Relaxed crystal structures

RhBi (P63/mmc), relaxed in PBE:
{"group": "P6_3/mmc", "cell": {"a": 4.175, "c": 5.722}, "sites": [["Rh", "2a", 0, 0, 0], ["Bi", "2c", "1/3", "2/3", 0.25]]}

RhB (P63/mmc), relaxed in PBE:
{"group": "P6_3/mmc", "cell": {"a": 3.378, "c": 4.143}, "sites": [["B", "2a", 0, 0, 0], ["Rh", "2c", "1/3", "2/3", 0.25]]}

PdB (P63/mmc), relaxed in PBE:
{"group": "P6_3/mmc", "cell": {"a": 3.862, "c": 3.375}, "sites": [["B", "2a", 0, 0, 0], ["Pd", "2c", "1/3", "2/3", 0.25]]}

IrB (P63/mmc), relaxed in PBE:
{"group": "P6_3/mmc", "cell": {"a": 3.504, "c": 3.973}, "sites": [["B", "2a", 0, 0, 0], ["Ir", "2c", "1/3", "2/3", 0.25]]}

IrAs (P63/mmc), relaxed in PBE:
{"group": "P6_3/mmc", "cell": {"a": 3.774, "c": 5.484}, "sites": [["Ir", "2a", 0, 0, 0], ["As", "2c", "1/3", "2/3", 0.25]]}

IrSb (P63/mmc), relaxed in PBE:
{"group": "P6_3/mmc", "cell": {"a": 4.064, "c": 5.593}, "sites": [["Ir", "2a", 0, 0, 0], ["Sb", "2c", "1/3", "2/3", 0.25]]}

OsB (P63/mmc), relaxed in PBE:
{"group": "P6_3/mmc", "cell": {"a": 3.508, "c": 3.931}, "sites": [["B", "2a", 0, 0, 0], ["Os", "2c", "1/3", "2/3", 0.25]]}

PtBe (P63/mmc), relaxed in PBE:
{"group": "P6_3/mmc", "cell": {"a": 3.588, "c": 4.355}, "sites": [["Be", "2a", 0, 0, 0], ["Pt", "2c", "1/3", "2/3", 0.25]]}

IrSi (P63/mmc), relaxed in PBE:
{"group": "P6_3/mmc", "cell": {"a": 3.592, "c": 5.454}, "sites": [["Ir", "2a", 0, 0, 0], ["Si", "2c", "1/3", "2/3", 0.25]]}
